Relaxed structures: Sr2Br3I

In Sr2Br3I, a fraction x of the Br atoms was replaced by Cl. Every composition used one cell of 6 atoms with 3 of these sites, and the atoms and the lattice relaxed.

Sr2Br3I (P-6m2), relaxed in r2SCAN (VASP):
{"group": "P-6m2", "cell": {"a": 5.287, "c": 12.189}, "sites": [["Br", "1e", "2/3", "1/3", 0], ["Br", "2h", "1/3", "2/3", 0.2379], ["I", "1f", "2/3", "1/3", 0.5], ["Sr", "2i", "2/3", "1/3", 0.2403]]}

Sr2Br2ClI (P3m1), unstable to distortion according to a learned potential, relaxed in LDA (VASP):
{"group": "P3m1", "cell": {"a": 5.019, "c": 11.909}, "sites": [["Br", "1b", "1/3", "2/3", 0.7638], ["Br", "1c", "2/3", "1/3", 0.9995], ["Cl", "1b", "1/3", "2/3", 0.2388], ["I", "1c", "2/3", "1/3", 0.4994], ["Sr", "1c", "2/3", "1/3", 0.2399], ["Sr", "1c", "2/3", "1/3", 0.7586]]}

Sr2BrCl2I (P-6m2), unstable to distortion according to a learned potential, relaxed in LDA (VASP):
{"group": "P-6m2", "cell": {"a": 4.883, "c": 11.908}, "sites": [["Br", "1e", "2/3", "1/3", 0], ["Cl", "2h", "1/3", "2/3", 0.2388], ["I", "1f", "2/3", "1/3", 0.5], ["Sr", "2i", "2/3", "1/3", 0.2406]]}

Sr2Cl3I (P-6m2), unstable to distortion according to a learned potential, relaxed in LDA (VASP):
{"group": "P-6m2", "cell": {"a": 4.886, "c": 11.618}, "sites": [["Cl", "1e", "2/3", "1/3", 0], ["Cl", "2h", "1/3", "2/3", 0.2303], ["I", "1f", "2/3", "1/3", 0.5], ["Sr", "2i", "2/3", "1/3", 0.2339]]}
